Relaxed structures from a DFT study of a neutral C atom on Si's site in clean Si(001)-2×1, strained by −3.0% in its plane

They can include metastable forms, forms that only their symmetry keeps from distorting, and reference structures, such as a clean host or a free molecule. Many lattices were held, and may come from another functional. Learned potentials proposed many of the starting structures, and made any amorphous part.

A slab (1 C, 32 H and 223 Si atoms), relaxed in r2SCAN+rVV10 with the first 64 atoms held:
256
Lattice="14.9135 0 0 0 14.9135 0 0 0 32.5" pbc="T T F"
H 1.111 1.864 6
H 2.618 1.864 6
H 4.839 1.864 6
H 6.346 1.864 6
H 8.568 1.864 6
H 10.074 1.864 6
H 12.296 1.864 6
H 13.803 1.864 6
H 1.111 5.593 6
H 2.618 5.593 6
H 4.839 5.593 6
H 6.346 5.593 6
H 8.568 5.593 6
H 10.074 5.593 6
H 12.296 5.593 6
H 13.803 5.593 6
H 1.111 9.321 6
H 2.618 9.321 6
H 4.839 9.321 6
H 6.346 9.321 6
H 8.568 9.321 6
H 10.074 9.321 6
H 12.296 9.321 6
H 13.803 9.321 6
H 1.111 13.049 6
H 2.618 13.049 6
H 4.839 13.049 6
H 6.346 13.049 6
H 8.568 13.049 6
H 10.074 13.049 6
H 12.296 13.049 6
H 13.803 13.049 6
Si 0 1.864 6.993
Si 3.728 1.864 6.993
Si 7.457 1.864 6.993
Si 11.185 1.864 6.993
Si 0 5.593 6.993
Si 3.728 5.593 6.993
Si 7.457 5.593 6.993
Si 11.185 5.593 6.993
Si 0 9.321 6.993
Si 3.728 9.321 6.993
Si 7.457 9.321 6.993
Si 11.185 9.321 6.993
Si 0 13.049 6.993
Si 3.728 13.049 6.993
Si 7.457 13.049 6.993
Si 11.185 13.049 6.993
Si 0 0 8.38
Si 3.728 0 8.38
Si 7.457 0 8.38
Si 11.185 0 8.38
Si 0 3.728 8.38
Si 3.728 3.728 8.38
Si 7.457 3.728 8.38
Si 11.185 3.728 8.38
Si 0 7.457 8.38
Si 3.728 7.457 8.38
Si 7.457 7.457 8.38
Si 11.185 7.457 8.38
Si 0 11.185 8.38
Si 3.728 11.185 8.38
Si 7.457 11.185 8.38
Si 11.185 11.185 8.38
Si 1.865 0 9.76
Si 5.592 0 9.769
Si 9.322 0 9.761
Si 13.049 0 9.769
Si 1.864 3.73 9.761
Si 5.592 3.729 9.77
Si 9.321 3.728 9.762
Si 13.049 3.728 9.771
Si 1.865 7.457 9.762
Si 5.592 7.457 9.77
Si 9.322 7.457 9.762
Si 13.049 7.457 9.77
Si 1.864 11.184 9.76
Si 5.592 11.185 9.77
Si 9.321 11.185 9.762
Si 13.049 11.186 9.771
Si 1.865 1.865 11.141
Si 9.321 1.864 11.144
Si 1.864 5.592 11.145
Si 9.321 5.592 11.146
Si 1.864 9.321 11.146
Si 9.321 9.321 11.146
Si 1.865 13.049 11.141
Si 9.321 13.049 11.144
Si 5.591 1.863 11.159
Si 13.049 1.862 11.16
Si 5.591 5.592 11.161
Si 13.049 5.592 11.161
Si 5.591 9.321 11.16
Si 13.049 9.321 11.161
Si 5.592 13.05 11.159
Si 13.05 13.051 11.16
Si 0.011 1.861 12.536
Si 3.717 1.864 12.538
Si 7.464 1.862 12.537
Si 11.177 1.863 12.539
Si 0.009 5.591 12.54
Si 3.718 5.592 12.542
Si 7.464 5.592 12.539
Si 11.177 5.592 12.541
Si 0.008 9.321 12.54
Si 3.719 9.322 12.542
Si 7.464 9.321 12.539
Si 11.177 9.322 12.541
Si 0.012 13.051 12.536
Si 3.718 13.051 12.538
Si 7.464 13.051 12.537
Si 11.176 13.051 12.539
Si 0.018 -0.001 13.927
Si 3.705 0 13.925
Si 7.464 -0.001 13.928
Si 11.165 0 13.928
Si 0.018 3.723 13.924
Si 3.715 3.725 13.927
Si 7.472 3.725 13.925
Si 11.174 3.726 13.927
Si 0.01 7.456 13.927
Si 3.706 7.457 13.928
Si 7.463 7.456 13.926
Si 11.165 7.457 13.927
Si 0.018 11.189 13.924
Si 3.715 11.189 13.927
Si 7.472 11.187 13.924
Si 11.174 11.188 13.926
Si 5.581 0 15.284
Si 9.313 0 15.343
Si 13.05 0 15.278
Si 1.866 3.722 15.343
Si 5.594 3.723 15.286
Si 9.323 3.724 15.339
Si 13.055 3.722 15.285
Si 1.857 7.457 15.346
Si 5.584 7.457 15.287
Si 9.313 7.457 15.339
Si 13.044 7.457 15.285
Si 1.865 11.191 15.343
Si 5.594 11.19 15.285
Si 9.323 11.19 15.338
Si 13.055 11.191 15.286
Si 1.863 0 15.352
Si 5.588 1.858 16.665
Si 9.319 1.862 16.742
Si 13.054 1.855 16.662
Si 1.859 5.587 16.738
Si 5.587 5.588 16.659
Si 9.316 5.588 16.732
Si 13.051 5.589 16.658
Si 1.859 9.327 16.738
Si 5.586 9.325 16.659
Si 9.316 9.325 16.732
Si 13.051 9.324 16.658
Si 5.588 13.054 16.665
Si 9.319 13.051 16.742
Si 13.054 13.058 16.662
Si 1.87 1.865 16.753
Si 1.87 13.048 16.753
Si 11.228 1.848 18.084
Si 3.774 1.868 18.108
Si 7.413 1.856 18.089
Si 14.875 1.86 18.096
Si 3.761 5.588 18.085
Si 7.413 5.585 18.079
Si 11.223 5.585 18.074
Si 14.872 5.588 18.09
Si 3.76 9.325 18.086
Si 7.413 9.329 18.079
Si 11.222 9.327 18.075
Si 14.872 9.326 18.09
Si 3.774 13.044 18.108
Si 7.413 13.057 18.089
Si 11.228 13.064 18.084
Si 14.875 13.053 18.096
Si 7.402 7.457 19.45
Si 11.258 7.456 19.449
Si 3.814 -0.001 19.494
Si 7.427 0 19.492
Si 11.255 -0.001 19.5
Si 14.87 0 19.492
Si 3.784 3.739 19.495
Si 7.367 3.72 19.47
Si 11.232 3.714 19.453
Si 14.838 3.725 19.483
Si 3.791 7.456 19.462
Si 14.876 7.457 19.472
Si 3.784 11.174 19.495
Si 7.367 11.193 19.47
Si 11.232 11.198 19.454
Si 14.838 11.189 19.484
Si 9.305 3.679 20.71
Si 9.336 7.456 20.703
Si 9.304 11.233 20.711
Si 1.886 0.001 20.761
Si 9.341 -0.001 20.794
Si 1.849 3.73 20.754
Si 1.882 7.457 20.755
Si 1.849 11.185 20.756
Si 5.598 7.457 20.946
Si 5.63 0 20.99
Si 13.068 0 20.996
Si 13.017 3.718 20.968
Si 5.585 3.753 21.005
Si 13.062 7.457 20.951
Si 5.585 11.16 21.004
Si 13.017 11.195 20.968
Si 9.267 5.56 22.015
Si 9.267 9.351 22.015
Si 1.863 1.867 22.124
Si 1.866 5.592 22.123
Si 1.866 9.322 22.123
Si 1.864 13.048 22.124
Si 9.31 1.872 22.156
Si 9.31 13.04 22.158
Si 5.596 1.873 22.407
Si 13.034 1.871 22.421
Si 5.624 5.637 22.423
Si 13.065 5.597 22.374
Si 5.625 9.276 22.422
Si 13.065 9.316 22.374
Si 5.598 13.039 22.408
Si 13.035 13.043 22.422
Si 11.056 5.555 23.569
Si 11.055 9.359 23.57
Si 11.08 1.742 23.731
Si 3.634 1.752 23.684
Si 0.093 1.984 23.686
Si 7.535 2.031 23.721
Si 0.094 5.471 23.683
Si 3.643 5.72 23.681
Si 7.63 5.759 23.661
Si 3.643 9.195 23.68
Si 7.63 9.152 23.662
Si 0.094 9.44 23.682
Si 0.094 12.928 23.686
Si 7.535 12.879 23.723
Si 3.635 13.163 23.684
Si 11.081 13.171 23.732
C 8.23 7.455 24.202
Si 10.002 7.456 24.326
Si 0.99 -0.001 24.433
Si 2.744 3.739 24.429
Si 0.987 7.456 24.429
Si 2.745 11.177 24.43
Si 10.086 3.676 24.464
Si 10.085 11.238 24.466
Si 8.414 14.912 24.471
Si 3.192 0.001 25.213
Si 10.622 0 25.241
Si 0.541 3.729 25.219
Si 7.902 3.897 25.177
Si 3.181 7.458 25.218
Si 7.901 11.013 25.179
Si 0.543 11.182 25.218

A slab (1 C, 32 H and 223 Si atoms), relaxed in r2SCAN+rVV10 with the first 64 atoms held:
256
Lattice="14.9135 0 0 0 14.9135 0 0 0 32.5" pbc="T T F"
H 1.111 1.864 6
H 2.618 1.864 6
H 4.839 1.864 6
H 6.346 1.864 6
H 8.568 1.864 6
H 10.074 1.864 6
H 12.296 1.864 6
H 13.803 1.864 6
H 1.111 5.593 6
H 2.618 5.593 6
H 4.839 5.593 6
H 6.346 5.593 6
H 8.568 5.593 6
H 10.074 5.593 6
H 12.296 5.593 6
H 13.803 5.593 6
H 1.111 9.321 6
H 2.618 9.321 6
H 4.839 9.321 6
H 6.346 9.321 6
H 8.568 9.321 6
H 10.074 9.321 6
H 12.296 9.321 6
H 13.803 9.321 6
H 1.111 13.049 6
H 2.618 13.049 6
H 4.839 13.049 6
H 6.346 13.049 6
H 8.568 13.049 6
H 10.074 13.049 6
H 12.296 13.049 6
H 13.803 13.049 6
Si 0 1.864 6.993
Si 3.728 1.864 6.993
Si 7.457 1.864 6.993
Si 11.185 1.864 6.993
Si 0 5.593 6.993
Si 3.728 5.593 6.993
Si 7.457 5.593 6.993
Si 11.185 5.593 6.993
Si 0 9.321 6.993
Si 3.728 9.321 6.993
Si 7.457 9.321 6.993
Si 11.185 9.321 6.993
Si 0 13.049 6.993
Si 3.728 13.049 6.993
Si 7.457 13.049 6.993
Si 11.185 13.049 6.993
Si 0 0 8.38
Si 3.728 0 8.38
Si 7.457 0 8.38
Si 11.185 0 8.38
Si 0 3.728 8.38
Si 3.728 3.728 8.38
Si 7.457 3.728 8.38
Si 11.185 3.728 8.38
Si 0 7.457 8.38
Si 3.728 7.457 8.38
Si 7.457 7.457 8.38
Si 11.185 7.457 8.38
Si 0 11.185 8.38
Si 3.728 11.185 8.38
Si 7.457 11.185 8.38
Si 11.185 11.185 8.38
Si 1.865 0 9.762
Si 5.591 0 9.77
Si 9.321 0 9.762
Si 13.048 0 9.769
Si 1.864 3.729 9.76
Si 5.592 3.728 9.77
Si 9.321 3.728 9.762
Si 13.05 3.728 9.77
Si 1.865 7.457 9.762
Si 5.591 7.457 9.77
Si 9.321 7.457 9.762
Si 13.048 7.457 9.77
Si 1.864 11.185 9.76
Si 5.592 11.185 9.77
Si 9.321 11.186 9.762
Si 13.049 11.186 9.771
Si 1.864 1.866 11.142
Si 9.321 1.864 11.145
Si 1.864 5.592 11.144
Si 9.322 5.592 11.145
Si 1.864 9.322 11.144
Si 9.321 9.321 11.145
Si 1.864 13.048 11.143
Si 9.321 13.049 11.146
Si 5.59 1.863 11.16
Si 13.05 1.863 11.161
Si 5.591 5.592 11.159
Si 13.049 5.592 11.16
Si 5.591 9.321 11.16
Si 13.049 9.321 11.16
Si 5.59 13.05 11.16
Si 13.05 13.051 11.161
Si 0.01 1.864 12.539
Si 3.716 1.866 12.539
Si 7.464 1.863 12.538
Si 11.177 1.864 12.54
Si 0.008 5.592 12.539
Si 3.719 5.592 12.54
Si 7.464 5.592 12.538
Si 11.177 5.592 12.54
Si 0.008 9.322 12.539
Si 3.718 9.322 12.539
Si 7.464 9.321 12.538
Si 11.176 9.322 12.54
Si 0.01 13.049 12.539
Si 3.717 13.049 12.539
Si 7.463 13.05 12.539
Si 11.177 13.051 12.54
Si 0.026 0 13.927
Si 3.708 0.001 13.924
Si 7.471 0 13.928
Si 11.175 0.001 13.929
Si 0.007 3.727 13.927
Si 3.706 3.729 13.929
Si 7.463 3.727 13.925
Si 11.166 3.728 13.927
Si 0.017 7.457 13.925
Si 3.712 7.457 13.925
Si 7.471 7.456 13.925
Si 11.175 7.457 13.926
Si 0.007 11.186 13.928
Si 3.706 11.185 13.928
Si 7.462 11.185 13.926
Si 11.165 11.186 13.927
Si 5.585 0.001 15.279
Si 9.324 0 15.342
Si 13.061 0.001 15.28
Si 1.855 3.726 15.344
Si 5.585 3.727 15.287
Si 9.313 3.726 15.338
Si 13.043 3.728 15.29
Si 1.866 7.457 15.343
Si 5.591 7.457 15.282
Si 9.323 7.456 15.338
Si 13.054 7.457 15.285
Si 1.855 11.188 15.344
Si 5.584 11.186 15.288
Si 9.313 11.187 15.339
Si 13.042 11.185 15.29
Si 1.87 0 15.355
Si 5.584 1.859 16.66
Si 9.32 1.865 16.74
Si 13.057 1.86 16.661
Si 1.857 5.591 16.74
Si 5.586 5.595 16.66
Si 9.318 5.591 16.734
Si 13.047 5.595 16.664
Si 1.858 9.322 16.74
Si 5.586 9.319 16.66
Si 9.318 9.322 16.734
Si 13.047 9.318 16.665
Si 9.32 13.049 16.74
Si 5.584 13.055 16.66
Si 13.057 13.054 16.66
Si 1.868 1.869 16.753
Si 1.868 13.045 16.753
Si 3.773 1.872 18.106
Si 7.409 1.853 18.08
Si 11.23 1.858 18.081
Si 14.875 1.867 18.099
Si 3.761 5.589 18.087
Si 7.414 5.596 18.079
Si 11.219 5.594 18.085
Si 14.87 5.597 18.094
Si 3.76 9.324 18.087
Si 7.414 9.319 18.08
Si 11.218 9.318 18.086
Si 14.871 9.318 18.095
Si 3.773 13.042 18.105
Si 14.874 13.049 18.098
Si 7.409 13.062 18.08
Si 11.231 13.055 18.08
Si 7.404 3.722 19.45
Si 7.403 11.193 19.449
Si 3.775 0 19.486
Si 7.387 0 19.489
Si 11.225 0 19.478
Si 14.838 0.001 19.488
Si 3.82 3.741 19.497
Si 11.287 3.723 19.46
Si 14.876 3.736 19.484
Si 3.744 7.456 19.465
Si 7.373 7.457 19.472
Si 11.204 7.455 19.479
Si 14.818 7.457 19.49
Si 3.82 11.173 19.497
Si 11.287 11.19 19.46
Si 14.876 11.181 19.483
Si 9.343 3.679 20.681
Si 9.343 11.233 20.68
Si 1.849 0.001 20.758
Si 9.309 0 20.77
Si 1.889 3.733 20.757
Si 1.83 7.457 20.758
Si 9.281 7.454 20.764
Si 1.889 11.184 20.756
Si 5.547 7.456 20.948
Si 5.577 0 20.985
Si 13.021 0 20.977
Si 5.642 3.75 20.992
Si 13.078 3.738 20.985
Si 12.998 7.456 20.982
Si 5.641 11.165 20.992
Si 13.078 11.176 20.984
Si 9.326 5.516 22.049
Si 9.326 9.394 22.044
Si 1.869 1.867 22.121
Si 9.336 1.873 22.113
Si 1.86 5.594 22.129
Si 1.86 9.321 22.125
Si 1.87 13.049 22.123
Si 9.334 13.039 22.113
Si 5.604 1.876 22.4
Si 13.049 1.868 22.401
Si 5.609 5.632 22.415
Si 13.024 5.601 22.423
Si 5.608 9.282 22.413
Si 13.025 9.312 22.422
Si 5.603 13.037 22.4
Si 13.05 13.046 22.4
Si 0.098 1.747 23.68
Si 7.575 1.833 23.668
Si 3.642 1.984 23.677
Si 11.092 2.003 23.685
Si 11.032 5.443 23.677
Si 3.638 5.482 23.685
Si 0.085 5.711 23.691
Si 7.599 5.846 23.664
Si 7.6 9.073 23.66
Si 0.086 9.2 23.689
Si 3.636 9.427 23.681
Si 11.032 9.472 23.673
Si 3.644 12.926 23.682
Si 11.092 12.915 23.683
Si 7.573 13.086 23.669
Si 0.098 13.165 23.681
C 8.266 7.459 24.261
Si 10.062 7.458 24.297
Si 10.211 0.002 24.405
Si 0.993 3.731 24.43
Si 2.727 7.455 24.438
Si 0.993 11.181 24.429
Si 2.747 14.912 24.423
Si 8.458 3.844 24.492
Si 8.458 11.076 24.489
Si 8.012 0.003 25.149
Si 0.547 -0.001 25.211
Si 3.197 3.729 25.211
Si 0.529 7.457 25.225
Si 3.196 11.178 25.211
Si 10.675 3.732 25.261
Si 10.673 11.185 25.256

A slab (1 C, 32 H and 223 Si atoms), relaxed in r2SCAN+rVV10 with the first 64 atoms held:
256
Lattice="14.9135 0 0 0 14.9135 0 0 0 32.5" pbc="T T F"
H 1.111 1.864 6
H 2.618 1.864 6
H 4.839 1.864 6
H 6.346 1.864 6
H 8.568 1.864 6
H 10.074 1.864 6
H 12.296 1.864 6
H 13.803 1.864 6
H 1.111 5.593 6
H 2.618 5.593 6
H 4.839 5.593 6
H 6.346 5.593 6
H 8.568 5.593 6
H 10.074 5.593 6
H 12.296 5.593 6
H 13.803 5.593 6
H 1.111 9.321 6
H 2.618 9.321 6
H 4.839 9.321 6
H 6.346 9.321 6
H 8.568 9.321 6
H 10.074 9.321 6
H 12.296 9.321 6
H 13.803 9.321 6
H 1.111 13.049 6
H 2.618 13.049 6
H 4.839 13.049 6
H 6.346 13.049 6
H 8.568 13.049 6
H 10.074 13.049 6
H 12.296 13.049 6
H 13.803 13.049 6
Si 0 1.864 6.993
Si 3.728 1.864 6.993
Si 7.457 1.864 6.993
Si 11.185 1.864 6.993
Si 0 5.593 6.993
Si 3.728 5.593 6.993
Si 7.457 5.593 6.993
Si 11.185 5.593 6.993
Si 0 9.321 6.993
Si 3.728 9.321 6.993
Si 7.457 9.321 6.993
Si 11.185 9.321 6.993
Si 0 13.049 6.993
Si 3.728 13.049 6.993
Si 7.457 13.049 6.993
Si 11.185 13.049 6.993
Si 0 0 8.38
Si 3.728 0 8.38
Si 7.457 0 8.38
Si 11.185 0 8.38
Si 0 3.728 8.38
Si 3.728 3.728 8.38
Si 7.457 3.728 8.38
Si 11.185 3.728 8.38
Si 0 7.457 8.38
Si 3.728 7.457 8.38
Si 7.457 7.457 8.38
Si 11.185 7.457 8.38
Si 0 11.185 8.38
Si 3.728 11.185 8.38
Si 7.457 11.185 8.38
Si 11.185 11.185 8.38
Si 1.864 -0.001 9.762
Si 5.592 0 9.769
Si 9.322 0 9.761
Si 13.049 0 9.769
Si 1.863 3.727 9.762
Si 5.592 3.728 9.77
Si 9.321 3.728 9.762
Si 13.049 3.729 9.769
Si 1.865 7.456 9.762
Si 5.592 7.457 9.769
Si 9.322 7.457 9.761
Si 13.049 7.457 9.769
Si 1.863 11.184 9.762
Si 5.592 11.186 9.77
Si 9.321 11.186 9.762
Si 13.05 11.186 9.77
Si 1.862 1.863 11.145
Si 9.322 1.864 11.144
Si 1.863 5.592 11.145
Si 9.322 5.593 11.144
Si 1.863 9.32 11.145
Si 9.322 9.321 11.143
Si 1.86 13.048 11.146
Si 9.324 13.05 11.146
Si 5.591 1.863 11.159
Si 13.048 1.864 11.157
Si 5.592 5.593 11.159
Si 13.05 5.593 11.159
Si 5.591 9.321 11.159
Si 13.049 9.32 11.158
Si 5.592 13.05 11.159
Si 13.053 13.051 11.161
Si 0.005 1.861 12.539
Si 3.717 1.862 12.538
Si 7.465 1.862 12.537
Si 11.178 1.863 12.538
Si 0.008 5.593 12.541
Si 3.718 5.593 12.538
Si 7.465 5.593 12.537
Si 11.178 5.593 12.539
Si 0.006 9.319 12.54
Si 3.718 9.321 12.539
Si 7.466 9.321 12.536
Si 11.178 9.319 12.537
Si 3.716 13.05 12.535
Si 11.182 13.05 12.539
Si 0.007 13.051 12.548
Si 7.466 13.051 12.537
Si 0.004 0.004 13.937
Si 7.465 0 13.927
Si 11.17 0 13.926
Si 0.016 3.726 13.925
Si 3.715 3.728 13.923
Si 7.476 3.727 13.922
Si 11.177 3.728 13.924
Si 0.006 7.456 13.93
Si 3.706 7.457 13.926
Si 7.466 7.457 13.924
Si 11.168 7.457 13.926
Si 0.015 11.18 13.931
Si 3.713 11.187 13.922
Si 7.476 11.185 13.923
Si 11.18 11.184 13.923
Si 3.701 14.911 13.925
Si 1.856 0.008 15.349
Si 13.037 0.001 15.302
Si 1.867 3.728 15.339
Si 5.596 3.726 15.278
Si 9.327 3.726 15.335
Si 13.054 3.724 15.288
Si 1.856 7.46 15.343
Si 5.585 7.457 15.282
Si 9.316 7.456 15.337
Si 13.041 7.453 15.294
Si 1.867 11.184 15.342
Si 5.594 11.186 15.276
Si 9.332 11.186 15.333
Si 13.052 11.176 15.295
Si 5.58 14.91 15.279
Si 9.32 14.91 15.337
Si 5.584 1.86 16.653
Si 9.328 1.861 16.732
Si 13.047 1.87 16.68
Si 1.86 5.592 16.735
Si 5.593 5.589 16.654
Si 9.323 5.59 16.732
Si 13.046 5.585 16.668
Si 1.87 9.322 16.744
Si 5.59 9.324 16.653
Si 9.33 9.323 16.729
Si 13.051 9.312 16.679
Si 5.586 13.047 16.655
Si 9.325 13.046 16.735
Si 13.038 13.041 16.672
Si 1.844 13.051 16.737
Si 1.872 1.875 16.75
Si 7.417 1.849 18.06
Si 3.777 1.892 18.104
Si 11.216 1.867 18.106
Si 14.882 1.869 18.098
Si 3.766 5.602 18.076
Si 7.421 5.586 18.075
Si 11.217 5.579 18.093
Si 14.875 5.589 18.09
Si 3.775 9.325 18.093
Si 7.423 9.335 18.064
Si 11.218 9.305 18.101
Si 14.885 9.323 18.099
Si 7.418 13.046 18.072
Si 11.215 13.034 18.105
Si 14.859 13.045 18.1
Si 3.751 13.064 18.069
Si 7.372 3.705 19.443
Si 7.431 7.469 19.435
Si 3.797 0.009 19.463
Si 14.865 0.002 19.482
Si 11.202 3.731 19.505
Si 14.846 3.733 19.489
Si 3.792 3.768 19.495
Si 11.268 7.434 19.487
Si 3.83 7.453 19.477
Si 14.902 7.451 19.478
Si 3.741 11.207 19.456
Si 7.368 11.189 19.464
Si 11.2 11.163 19.496
Si 14.808 11.182 19.496
Si 7.423 14.907 19.456
Si 11.268 14.907 19.483
Si 1.881 0.005 20.746
Si 9.33 7.38 20.738
Si 1.826 11.199 20.749
Si 9.343 14.863 20.74
Si 9.253 3.665 20.763
Si 1.862 3.754 20.759
Si 1.917 7.452 20.757
Si 9.268 11.13 20.768
Si 5.616 0.009 20.938
Si 5.543 11.229 20.935
Si 13.071 0.002 20.991
Si 13.024 3.716 20.972
Si 5.612 3.788 20.986
Si 5.659 7.459 20.954
Si 13.097 7.458 20.961
Si 12.995 11.166 21.002
Si 9.306 1.791 22.135
Si 1.863 1.875 22.1
Si 9.167 5.52 22.138
Si 9.276 9.24 22.12
Si 1.848 9.329 22.103
Si 9.31 13.005 22.114
Si 1.852 13.06 22.123
Si 1.99 5.603 22.152
Si 5.577 1.88 22.336
Si 5.552 9.357 22.321
Si 13.039 1.87 22.425
Si 5.912 5.646 22.441
Si 13.085 5.592 22.367
Si 13.018 9.287 22.429
Si 13.031 13.045 22.412
Si 5.583 13.079 22.382
C 7.639 5.697 23.335
Si 3.64 1.769 23.64
Si 7.487 2.145 23.645
Si 11.068 5.678 23.582
Si 3.628 9.241 23.644
Si 11.072 1.717 23.717
Si 0.111 1.988 23.675
Si 0.153 5.475 23.674
Si 3.849 5.732 23.7
Si 11.027 9.137 23.69
Si 0.092 9.422 23.681
Si 7.455 9.42 23.654
Si 0.082 12.932 23.692
Si 7.547 13.037 23.656
Si 3.632 13.199 23.676
Si 11.065 13.153 23.689
Si 8.271 7.302 24.121
Si 10.149 3.743 24.342
Si 0.998 0 24.424
Si 8.415 0.174 24.434
Si 2.834 3.781 24.406
Si 1.041 7.454 24.421
Si 2.735 11.215 24.416
Si 10.178 11.152 24.412
Si 7.867 4.232 24.728
Si 10.401 7.334 25.13
Si 3.204 0.037 25.201
Si 0.626 3.736 25.201
Si 3.255 7.489 25.183
Si 0.537 11.177 25.208
Si 7.972 11.203 25.153
Si 10.615 14.898 25.243
